Relaxed structures from a DFT study of Mo(N(CH3)2)4 adsorbed on Mo/N-terminated β-Mo2N(001)

They can include metastable forms and reference structures, such as a clean host or a free molecule. Learned potentials proposed many of the starting structures, and made any amorphous part.

A slab (C8H24Mo109N58, net moment 1 μB), relaxed in rev-vdW-DF2 with the first 108 atoms held:
199
Lattice="12.7318 0 0 0 12.7318 0 0 0 30" pbc="T T F"
Mo 2.132 0 6
Mo 6.376 0 6
Mo 10.62 0 6
Mo 2.132 4.244 6
Mo 6.376 4.244 6
Mo 10.62 4.244 6
Mo 2.132 8.488 6
Mo 6.376 8.488 6
Mo 10.62 8.488 6
N 0.01 0 6.094
N 4.254 0 6.094
N 8.498 0 6.094
N 0.01 4.244 6.094
N 4.254 4.244 6.094
N 8.498 4.244 6.094
N 0.01 8.488 6.094
N 4.254 8.488 6.094
N 8.498 8.488 6.094
Mo 0.01 2.122 6.189
Mo 4.254 2.122 6.189
Mo 8.498 2.122 6.189
Mo 0.01 6.366 6.189
Mo 4.254 6.366 6.189
Mo 8.498 6.366 6.189
Mo 0.01 10.61 6.189
Mo 4.254 10.61 6.189
Mo 8.498 10.61 6.189
Mo 2.132 2.122 7.997
Mo 6.376 2.122 7.997
Mo 10.62 2.122 7.997
Mo 2.132 6.366 7.997
Mo 6.376 6.366 7.997
Mo 10.62 6.366 7.997
Mo 2.132 10.61 7.997
Mo 6.376 10.61 7.997
Mo 10.62 10.61 7.997
N 2.132 0 8.091
N 6.376 0 8.091
N 10.62 0 8.091
N 2.132 4.244 8.091
N 6.376 4.244 8.091
N 10.62 4.244 8.091
N 2.132 8.488 8.091
N 6.376 8.488 8.091
N 10.62 8.488 8.091
Mo 0.01 0 8.185
Mo 4.254 0 8.185
Mo 8.498 0 8.185
Mo 0.01 4.244 8.185
Mo 4.254 4.244 8.185
Mo 8.498 4.244 8.185
Mo 0.01 8.488 8.185
Mo 4.254 8.488 8.185
Mo 8.498 8.488 8.185
Mo 0.01 2.122 9.993
Mo 4.254 2.122 9.993
Mo 8.498 2.122 9.993
Mo 0.01 6.366 9.993
Mo 4.254 6.366 9.993
Mo 8.498 6.366 9.993
Mo 0.01 10.61 9.993
Mo 4.254 10.61 9.993
Mo 8.498 10.61 9.993
N 2.132 2.122 10.088
N 6.376 2.122 10.088
N 10.62 2.122 10.088
N 2.132 6.366 10.088
N 6.376 6.366 10.088
N 10.62 6.366 10.088
N 2.132 10.61 10.088
N 6.376 10.61 10.088
N 10.62 10.61 10.088
Mo 2.132 0 10.182
Mo 6.376 0 10.182
Mo 10.62 0 10.182
Mo 2.132 4.244 10.182
Mo 6.376 4.244 10.182
Mo 10.62 4.244 10.182
Mo 2.132 8.488 10.182
Mo 6.376 8.488 10.182
Mo 10.62 8.488 10.182
Mo 0.01 0 11.99
Mo 4.254 0 11.99
Mo 8.498 0 11.99
Mo 0.01 4.244 11.99
Mo 4.254 4.244 11.99
Mo 8.498 4.244 11.99
Mo 0.01 8.488 11.99
Mo 4.254 8.488 11.99
Mo 8.498 8.488 11.99
N 0.01 2.122 12.084
N 4.254 2.122 12.084
N 8.498 2.122 12.084
N 0.01 6.366 12.084
N 4.254 6.366 12.084
N 8.498 6.366 12.084
N 0.01 10.61 12.084
N 4.254 10.61 12.084
N 8.498 10.61 12.084
Mo 2.132 2.122 12.178
Mo 6.376 2.122 12.178
Mo 10.62 2.122 12.178
Mo 2.132 6.366 12.178
Mo 6.376 6.366 12.178
Mo 10.62 6.366 12.178
Mo 2.132 10.61 12.178
Mo 6.376 10.61 12.178
Mo 10.62 10.61 12.178
N 4.262 0.008 14.041
N 8.499 0.005 14.035
N 4.262 4.237 14.044
N 8.5 4.24 14.034
N 8.496 8.489 14.048
N 0.013 0.004 14.058
Mo 6.398 0.002 14.092
Mo 10.593 0.009 14.145
N 0.014 4.242 14.055
Mo 6.4 4.245 14.105
Mo 10.596 4.236 14.129
N 0.008 8.489 14.059
Mo 2.133 8.489 14.143
N 4.255 8.488 14.059
Mo 6.373 8.486 14.146
Mo 10.62 8.487 14.148
Mo 2.143 0.008 14.16
Mo 4.187 2.123 14.24
Mo 8.574 2.121 14.245
Mo 2.138 4.235 14.159
Mo 0.036 2.122 14.254
Mo -0.001 6.367 14.258
Mo 4.27 6.36 14.261
Mo 8.5 6.364 14.262
Mo 0.001 10.61 14.258
Mo 4.268 10.618 14.261
Mo 8.502 10.616 14.263
Mo 6.368 10.603 15.949
Mo 2.099 2.123 15.962
Mo 10.548 2.124 16.025
Mo 2.124 6.377 15.963
Mo 6.367 6.375 15.953
Mo 10.632 6.373 15.963
Mo 8.503 8.492 16.035
Mo 2.123 10.598 15.966
Mo 10.633 10.599 15.964
Mo 6.398 2.123 16.126
Mo 0.027 4.258 16.05
Mo 4.2 4.253 16.052
Mo 0.009 8.489 16.058
Mo 4.261 8.491 16.054
Mo 0.023 12.719 16.053
Mo 4.203 12.728 16.053
Mo 8.542 0.074 16.157
Mo 8.522 4.174 16.153
N 6.34 4.299 16.191
N 10.651 4.256 16.238
N 6.355 12.682 16.175
N 2.109 4.248 16.338
N 2.135 8.487 16.3
N 6.382 8.49 16.317
N 10.619 8.487 16.317
N 2.108 12.727 16.335
N 10.66 12.716 16.266
H 4.05 0.99 18.121
N 5.853 2.097 18.232
H 4.058 3.227 18.204
Mo 8.05 2.147 18.284
N 8.534 4.333 18.316
N 8.525 12.723 18.323
H 5.567 4.2 18.442
H 6.727 5.494 18.359
H 6.786 11.469 18.382
H 5.55 12.718 18.376
C 5.06 0.927 18.625
H 10.311 5.493 18.557
H 10.469 0.778 18.715
C 5.077 3.259 18.683
H 10.554 3.736 18.677
H 10.384 11.738 18.7
C 9.853 4.547 18.93
C 7.668 5.36 18.918
H 8.183 6.34 18.905
H 8.274 10.725 18.986
C 7.706 11.675 18.952
C 9.829 12.654 18.998
H 4.819 0.907 19.704
H 4.884 3.243 19.772
H 9.765 4.634 20.025
H 7.415 5.105 19.965
H 7.424 11.957 19.985
H 9.697 12.635 20.092
N 7.956 2.153 20.328
H 10.078 2.333 20.381
H 5.916 1.913 20.824
C 9.209 2.292 21.051
C 6.887 2.07 21.295
H 9.368 1.437 21.742
H 9.22 3.21 21.676
H 6.821 2.994 21.912
H 7.053 1.233 22.008

A slab (C8H24Mo109N58, net moment 0.2 μB), relaxed in rev-vdW-DF2 with the first 108 atoms held:
199
Lattice="12.7318 0 0 0 12.7318 0 0 0 30" pbc="T T F"
Mo 2.132 0 6
Mo 6.376 0 6
Mo 10.62 0 6
Mo 2.132 4.244 6
Mo 6.376 4.244 6
Mo 10.62 4.244 6
Mo 2.132 8.488 6
Mo 6.376 8.488 6
Mo 10.62 8.488 6
N 0.01 0 6.094
N 4.254 0 6.094
N 8.498 0 6.094
N 0.01 4.244 6.094
N 4.254 4.244 6.094
N 8.498 4.244 6.094
N 0.01 8.488 6.094
N 4.254 8.488 6.094
N 8.498 8.488 6.094
Mo 0.01 2.122 6.189
Mo 4.254 2.122 6.189
Mo 8.498 2.122 6.189
Mo 0.01 6.366 6.189
Mo 4.254 6.366 6.189
Mo 8.498 6.366 6.189
Mo 0.01 10.61 6.189
Mo 4.254 10.61 6.189
Mo 8.498 10.61 6.189
Mo 2.132 2.122 7.997
Mo 6.376 2.122 7.997
Mo 10.62 2.122 7.997
Mo 2.132 6.366 7.997
Mo 6.376 6.366 7.997
Mo 10.62 6.366 7.997
Mo 2.132 10.61 7.997
Mo 6.376 10.61 7.997
Mo 10.62 10.61 7.997
N 2.132 0 8.091
N 6.376 0 8.091
N 10.62 0 8.091
N 2.132 4.244 8.091
N 6.376 4.244 8.091
N 10.62 4.244 8.091
N 2.132 8.488 8.091
N 6.376 8.488 8.091
N 10.62 8.488 8.091
Mo 0.01 0 8.185
Mo 4.254 0 8.185
Mo 8.498 0 8.185
Mo 0.01 4.244 8.185
Mo 4.254 4.244 8.185
Mo 8.498 4.244 8.185
Mo 0.01 8.488 8.185
Mo 4.254 8.488 8.185
Mo 8.498 8.488 8.185
Mo 0.01 2.122 9.993
Mo 4.254 2.122 9.993
Mo 8.498 2.122 9.993
Mo 0.01 6.366 9.993
Mo 4.254 6.366 9.993
Mo 8.498 6.366 9.993
Mo 0.01 10.61 9.993
Mo 4.254 10.61 9.993
Mo 8.498 10.61 9.993
N 2.132 2.122 10.088
N 6.376 2.122 10.088
N 10.62 2.122 10.088
N 2.132 6.366 10.088
N 6.376 6.366 10.088
N 10.62 6.366 10.088
N 2.132 10.61 10.088
N 6.376 10.61 10.088
N 10.62 10.61 10.088
Mo 2.132 0 10.182
Mo 6.376 0 10.182
Mo 10.62 0 10.182
Mo 2.132 4.244 10.182
Mo 6.376 4.244 10.182
Mo 10.62 4.244 10.182
Mo 2.132 8.488 10.182
Mo 6.376 8.488 10.182
Mo 10.62 8.488 10.182
Mo 0.01 0 11.99
Mo 4.254 0 11.99
Mo 8.498 0 11.99
Mo 0.01 4.244 11.99
Mo 4.254 4.244 11.99
Mo 8.498 4.244 11.99
Mo 0.01 8.488 11.99
Mo 4.254 8.488 11.99
Mo 8.498 8.488 11.99
N 0.01 2.122 12.084
N 4.254 2.122 12.084
N 8.498 2.122 12.084
N 0.01 6.366 12.084
N 4.254 6.366 12.084
N 8.498 6.366 12.084
N 0.01 10.61 12.084
N 4.254 10.61 12.084
N 8.498 10.61 12.084
Mo 2.132 2.122 12.178
Mo 6.376 2.122 12.178
Mo 10.62 2.122 12.178
Mo 2.132 6.366 12.178
Mo 6.376 6.366 12.178
Mo 10.62 6.366 12.178
Mo 2.132 10.61 12.178
Mo 6.376 10.61 12.178
Mo 10.62 10.61 12.178
N 8.496 4.247 14.049
N 0.012 4.251 14.046
Mo 2.144 8.489 14.003
N 4.263 8.488 14.037
N 0.012 12.725 14.046
N 8.495 12.728 14.045
N 4.252 0.003 14.064
Mo 6.378 0.004 14.146
Mo 10.623 0.001 14.122
N 4.251 4.242 14.064
Mo 6.377 4.242 14.145
Mo 10.622 4.245 14.13
N 0 8.488 14.091
Mo 6.369 8.491 14.137
N 8.504 8.488 14.051
Mo 2.128 0.007 14.158
Mo 2.13 4.239 14.161
Mo 4.262 6.359 14.247
Mo 10.622 8.486 14.19
Mo 4.262 10.616 14.247
Mo 0.004 2.12 14.259
Mo 4.251 2.121 14.253
Mo 8.505 2.12 14.255
Mo 0.004 6.39 14.285
Mo 8.498 6.364 14.262
Mo 0.006 10.585 14.282
Mo 8.498 10.609 14.263
Mo 2.145 6.356 15.931
Mo 6.359 6.355 15.948
Mo 2.162 10.622 15.934
Mo 6.357 10.62 15.948
Mo 0.028 0.019 16.039
Mo 8.474 0.024 16.041
Mo 2.135 2.121 15.971
Mo 6.363 2.123 15.968
Mo 10.607 2.122 15.967
Mo 0.02 4.21 16.037
Mo 8.475 4.214 16.043
Mo 10.616 6.326 16.05
Mo 4.331 8.491 16.035
Mo 8.385 8.479 16.047
Mo 10.617 10.653 16.039
Mo 4.265 0.013 16.061
Mo 4.269 4.221 16.061
N 2.201 8.492 16.077
Mo 0.125 8.501 16.248
N 2.14 0.006 16.325
N 6.376 0 16.32
N 10.616 0.037 16.253
N 2.139 4.234 16.321
N 6.377 4.245 16.322
N 10.612 4.208 16.267
N 10.484 8.493 16.338
N 6.355 8.488 16.375
H 1.051 6.313 18.073
N 10.634 6.362 18.243
Mo 11.239 8.489 18.235
H 2.332 9.71 18.234
N 10.622 10.652 18.228
H 12.412 5.188 18.345
H 2.515 7.339 18.344
N 0.665 8.381 18.344
H 12.457 11.724 18.282
H 8.627 7.032 18.548
H 8.572 10.119 18.528
H 8.89 11.871 18.472
H 8.837 5.267 18.583
C 1.452 7.176 18.634
C 9.296 10.89 18.825
C 11.504 11.653 18.842
H 11.029 12.651 18.832
H 10.942 4.374 18.93
C 11.469 5.344 18.896
C 9.31 6.233 18.876
C 1.429 9.518 18.874
H 0.826 10.422 18.92
H 1.464 6.891 19.703
H 11.723 5.65 19.929
H 1.834 9.321 19.884
H 9.356 10.949 19.926
H 11.74 11.385 19.89
H 9.396 6.246 19.977
N 11.217 8.495 20.282
H 9.096 8.667 20.291
H 0.505 8.188 20.843
C 9.946 8.618 20.983
C 12.258 8.373 21.285
H 9.922 9.526 21.621
H 9.779 7.755 21.661
H 12.331 9.289 21.909
H 12.038 7.54 21.985

A slab (C8H24Mo109N58), relaxed in rev-vdW-DF2 with the first 108 atoms held:
199
Lattice="12.7318 0 0 0 12.7318 0 0 0 30" pbc="T T F"
Mo 2.132 0 6
Mo 6.376 0 6
Mo 10.62 0 6
Mo 2.132 4.244 6
Mo 6.376 4.244 6
Mo 10.62 4.244 6
Mo 2.132 8.488 6
Mo 6.376 8.488 6
Mo 10.62 8.488 6
N 0.01 0 6.094
N 4.254 0 6.094
N 8.498 0 6.094
N 0.01 4.244 6.094
N 4.254 4.244 6.094
N 8.498 4.244 6.094
N 0.01 8.488 6.094
N 4.254 8.488 6.094
N 8.498 8.488 6.094
Mo 0.01 2.122 6.189
Mo 4.254 2.122 6.189
Mo 8.498 2.122 6.189
Mo 0.01 6.366 6.189
Mo 4.254 6.366 6.189
Mo 8.498 6.366 6.189
Mo 0.01 10.61 6.189
Mo 4.254 10.61 6.189
Mo 8.498 10.61 6.189
Mo 2.132 2.122 7.997
Mo 6.376 2.122 7.997
Mo 10.62 2.122 7.997
Mo 2.132 6.366 7.997
Mo 6.376 6.366 7.997
Mo 10.62 6.366 7.997
Mo 2.132 10.61 7.997
Mo 6.376 10.61 7.997
Mo 10.62 10.61 7.997
N 2.132 0 8.091
N 6.376 0 8.091
N 10.62 0 8.091
N 2.132 4.244 8.091
N 6.376 4.244 8.091
N 10.62 4.244 8.091
N 2.132 8.488 8.091
N 6.376 8.488 8.091
N 10.62 8.488 8.091
Mo 0.01 0 8.185
Mo 4.254 0 8.185
Mo 8.498 0 8.185
Mo 0.01 4.244 8.185
Mo 4.254 4.244 8.185
Mo 8.498 4.244 8.185
Mo 0.01 8.488 8.185
Mo 4.254 8.488 8.185
Mo 8.498 8.488 8.185
Mo 0.01 2.122 9.993
Mo 4.254 2.122 9.993
Mo 8.498 2.122 9.993
Mo 0.01 6.366 9.993
Mo 4.254 6.366 9.993
Mo 8.498 6.366 9.993
Mo 0.01 10.61 9.993
Mo 4.254 10.61 9.993
Mo 8.498 10.61 9.993
N 2.132 2.122 10.088
N 6.376 2.122 10.088
N 10.62 2.122 10.088
N 2.132 6.366 10.088
N 6.376 6.366 10.088
N 10.62 6.366 10.088
N 2.132 10.61 10.088
N 6.376 10.61 10.088
N 10.62 10.61 10.088
Mo 2.132 0 10.182
Mo 6.376 0 10.182
Mo 10.62 0 10.182
Mo 2.132 4.244 10.182
Mo 6.376 4.244 10.182
Mo 10.62 4.244 10.182
Mo 2.132 8.488 10.182
Mo 6.376 8.488 10.182
Mo 10.62 8.488 10.182
Mo 0.01 0 11.99
Mo 4.254 0 11.99
Mo 8.498 0 11.99
Mo 0.01 4.244 11.99
Mo 4.254 4.244 11.99
Mo 8.498 4.244 11.99
Mo 0.01 8.488 11.99
Mo 4.254 8.488 11.99
Mo 8.498 8.488 11.99
N 0.01 2.122 12.084
N 4.254 2.122 12.084
N 8.498 2.122 12.084
N 0.01 6.366 12.084
N 4.254 6.366 12.084
N 8.498 6.366 12.084
N 0.01 10.61 12.084
N 4.254 10.61 12.084
N 8.498 10.61 12.084
Mo 2.132 2.122 12.178
Mo 6.376 2.122 12.178
Mo 10.62 2.122 12.178
Mo 2.132 6.366 12.178
Mo 6.376 6.366 12.178
Mo 10.62 6.366 12.178
Mo 2.132 10.61 12.178
Mo 6.376 10.61 12.178
Mo 10.62 10.61 12.178
N 8.514 0.001 14.048
N 0.011 4.233 14.047
N 0.008 8.491 14.044
Mo 2.132 8.454 14.041
N 4.252 8.502 14.029
N 0.018 12.716 14.027
Mo 2.141 12.725 14.045
N 4.244 0.005 14.066
Mo 6.374 0.002 14.052
N 4.258 4.249 14.055
N 8.501 4.249 14.059
Mo 10.622 4.242 14.143
Mo 2.134 4.256 14.129
N 8.494 8.491 14.072
Mo 8.5 2.129 14.248
Mo 6.374 4.252 14.152
Mo 6.353 8.5 14.166
Mo 10.632 8.501 14.161
Mo 10.652 12.726 14.177
Mo 0.005 2.103 14.268
Mo 4.233 2.099 14.274
Mo 0.03 6.362 14.254
Mo 4.235 6.37 14.26
Mo 8.488 6.369 14.253
Mo 4.256 10.64 14.289
Mo 8.507 10.609 14.255
Mo 12.716 10.627 14.282
Mo 6.393 2.13 15.941
Mo 2.176 2.157 15.945
Mo 6.402 10.629 15.935
Mo 8.516 0.027 16.039
Mo 10.602 2.145 15.954
Mo 4.244 4.24 16.047
Mo 0.012 4.27 16.034
Mo 2.125 6.354 15.962
Mo 6.39 6.362 15.966
Mo 10.606 6.358 15.96
Mo 4.278 8.492 16.043
Mo 12.682 8.471 16.043
Mo 10.595 10.599 15.968
Mo 12.637 0.011 16.137
Mo 8.481 4.255 16.056
N 2.11 8.419 16.147
Mo 8.504 8.465 16.066
N 6.395 0.025 16.163
N 2.055 0.082 16.185
Mo 2.152 10.532 16.203
Mo 4.255 12.706 16.241
N 6.361 4.249 16.315
N 10.617 4.248 16.306
N 2.124 4.26 16.313
N 6.389 8.49 16.321
N 10.6 8.485 16.346
N 10.557 0.007 16.352
H 4.377 9.547 18.064
H 5.73 10.703 18.153
Mo 2.428 12.221 18.155
N 0.182 0.237 18.262
H 0.862 2.268 18.318
N 2.341 10.07 18.326
N 4.59 12.509 18.341
H 11.823 2.07 18.388
H 3.247 8.145 18.371
H 1.028 8.413 18.513
C 3.484 9.203 18.623
H 11.704 11.249 18.612
H 5.794 1.502 18.657
C 0.06 1.63 18.728
H 0.267 10.025 18.739
H 4.046 1.778 18.836
C 5.638 11.596 18.808
H 6.62 12.101 18.816
C 1.164 9.438 18.935
C 4.845 1.053 19.035
C 11.966 12.204 19.09
H 11.02 0.034 19.206
H 3.78 9.198 19.688
H 0.078 1.692 19.829
H 5.431 11.221 19.827
H 1.271 9.314 20.028
H 4.947 0.898 20.124
H 2.2 1.739 20.149
H 12.393 12.007 20.092
N 2.371 12.354 20.238
H 2.79 10.372 20.849
C 2.269 0.92 20.876
C 2.706 11.384 21.253
H 3.158 1.131 21.511
H 1.387 0.987 21.55
H 3.671 11.625 21.757
H 1.942 11.357 22.062

A slab (C8H24Mo109N58, net moment 1 μB), relaxed in rev-vdW-DF2 with the first 108 atoms held:
199
Lattice="12.7318 0 0 0 12.7318 0 0 0 30" pbc="T T F"
Mo 2.132 0 6
Mo 6.376 0 6
Mo 10.62 0 6
Mo 2.132 4.244 6
Mo 6.376 4.244 6
Mo 10.62 4.244 6
Mo 2.132 8.488 6
Mo 6.376 8.488 6
Mo 10.62 8.488 6
N 0.01 0 6.094
N 4.254 0 6.094
N 8.498 0 6.094
N 0.01 4.244 6.094
N 4.254 4.244 6.094
N 8.498 4.244 6.094
N 0.01 8.488 6.094
N 4.254 8.488 6.094
N 8.498 8.488 6.094
Mo 0.01 2.122 6.189
Mo 4.254 2.122 6.189
Mo 8.498 2.122 6.189
Mo 0.01 6.366 6.189
Mo 4.254 6.366 6.189
Mo 8.498 6.366 6.189
Mo 0.01 10.61 6.189
Mo 4.254 10.61 6.189
Mo 8.498 10.61 6.189
Mo 2.132 2.122 7.997
Mo 6.376 2.122 7.997
Mo 10.62 2.122 7.997
Mo 2.132 6.366 7.997
Mo 6.376 6.366 7.997
Mo 10.62 6.366 7.997
Mo 2.132 10.61 7.997
Mo 6.376 10.61 7.997
Mo 10.62 10.61 7.997
N 2.132 0 8.091
N 6.376 0 8.091
N 10.62 0 8.091
N 2.132 4.244 8.091
N 6.376 4.244 8.091
N 10.62 4.244 8.091
N 2.132 8.488 8.091
N 6.376 8.488 8.091
N 10.62 8.488 8.091
Mo 0.01 0 8.185
Mo 4.254 0 8.185
Mo 8.498 0 8.185
Mo 0.01 4.244 8.185
Mo 4.254 4.244 8.185
Mo 8.498 4.244 8.185
Mo 0.01 8.488 8.185
Mo 4.254 8.488 8.185
Mo 8.498 8.488 8.185
Mo 0.01 2.122 9.993
Mo 4.254 2.122 9.993
Mo 8.498 2.122 9.993
Mo 0.01 6.366 9.993
Mo 4.254 6.366 9.993
Mo 8.498 6.366 9.993
Mo 0.01 10.61 9.993
Mo 4.254 10.61 9.993
Mo 8.498 10.61 9.993
N 2.132 2.122 10.088
N 6.376 2.122 10.088
N 10.62 2.122 10.088
N 2.132 6.366 10.088
N 6.376 6.366 10.088
N 10.62 6.366 10.088
N 2.132 10.61 10.088
N 6.376 10.61 10.088
N 10.62 10.61 10.088
Mo 2.132 0 10.182
Mo 6.376 0 10.182
Mo 10.62 0 10.182
Mo 2.132 4.244 10.182
Mo 6.376 4.244 10.182
Mo 10.62 4.244 10.182
Mo 2.132 8.488 10.182
Mo 6.376 8.488 10.182
Mo 10.62 8.488 10.182
Mo 0.01 0 11.99
Mo 4.254 0 11.99
Mo 8.498 0 11.99
Mo 0.01 4.244 11.99
Mo 4.254 4.244 11.99
Mo 8.498 4.244 11.99
Mo 0.01 8.488 11.99
Mo 4.254 8.488 11.99
Mo 8.498 8.488 11.99
N 0.01 2.122 12.084
N 4.254 2.122 12.084
N 8.498 2.122 12.084
N 0.01 6.366 12.084
N 4.254 6.366 12.084
N 8.498 6.366 12.084
N 0.01 10.61 12.084
N 4.254 10.61 12.084
N 8.498 10.61 12.084
Mo 2.132 2.122 12.178
Mo 6.376 2.122 12.178
Mo 10.62 2.122 12.178
Mo 2.132 6.366 12.178
Mo 6.376 6.366 12.178
Mo 10.62 6.366 12.178
Mo 2.132 10.61 12.178
Mo 6.376 10.61 12.178
Mo 10.62 10.61 12.178
N 4.253 0.001 14.041
N 0.015 4.252 14.043
N 0.015 8.482 14.046
N 0.011 0.001 14.057
N 8.495 0 14.058
Mo 10.62 0.001 14.141
Mo 2.158 4.237 14.102
N 4.254 4.243 14.055
N 8.499 4.247 14.056
Mo 6.349 4.254 14.144
Mo 2.16 8.498 14.116
N 4.255 8.489 14.057
Mo 6.354 8.478 14.115
N 8.502 8.485 14.05
Mo 2.128 12.73 14.143
Mo 6.379 12.73 14.148
Mo 10.627 4.254 14.158
Mo 4.312 6.364 14.231
Mo 12.684 6.367 14.242
Mo 10.621 8.476 14.155
Mo 0.029 2.126 14.259
Mo 4.26 2.124 14.265
Mo 8.482 2.123 14.258
Mo 8.529 6.365 14.25
Mo 0.03 10.608 14.257
Mo 4.257 10.612 14.261
Mo 8.481 10.61 14.256
Mo 2.119 2.123 15.945
Mo 4.262 -0.001 16.024
Mo 6.395 2.12 15.961
Mo 10.61 2.109 15.963
Mo 12.69 4.228 16.045
Mo 6.303 6.369 16.027
Mo 10.598 6.366 15.964
Mo 8.527 8.497 16.047
Mo 12.687 8.507 16.043
Mo 2.12 10.614 15.951
Mo 6.39 10.605 15.959
Mo 10.611 10.623 15.96
Mo 0.022 0.003 16.054
Mo 8.491 -0.001 16.056
Mo 8.521 4.236 16.052
Mo 2.115 6.366 16.051
N 2.109 4.201 16.189
Mo 4.305 4.375 16.187
Mo 4.267 8.359 16.186
N 2.09 8.537 16.206
N 6.408 8.496 16.213
N 2.142 0.003 16.316
N 10.623 -0.001 16.294
N 6.424 4.228 16.262
N 10.605 4.241 16.34
N 10.605 8.49 16.342
N 6.374 12.73 16.319
N 1.759 6.353 18.2
H 2.647 2.826 18.309
N 4.334 4.171 18.347
H 0.011 5.161 18.341
Mo 3.878 6.404 18.298
N 4.338 8.612 18.343
H 2.58 9.851 18.26
H 4.251 2.056 18.398
H 1.559 4.245 18.468
H 12.715 7.474 18.496
H 1.49 8.45 18.477
H 6.177 9.704 18.458
H 4.103 10.702 18.6
C 3.657 2.923 18.749
H 6.239 3.254 18.692
C 1.061 5.174 18.736
H 6.337 7.941 18.667
H 6.24 5.03 18.767
C 1.059 7.503 18.795
C 3.542 9.769 18.798
C 5.691 8.802 18.898
C 5.645 4.134 19.018
H 3.549 2.817 19.846
H 0.971 5.229 19.835
H 1.09 7.451 19.9
H 3.298 9.737 19.875
H 5.679 8.956 19.989
H 5.523 4.081 20.113
N 3.841 6.404 20.351
H 3.163 4.401 20.516
H 4.216 8.443 20.842
C 3.391 5.263 21.138
C 3.874 7.516 21.29
H 2.473 5.516 21.709
H 2.871 7.698 21.731
H 4.151 4.971 21.89
H 4.549 7.282 22.137
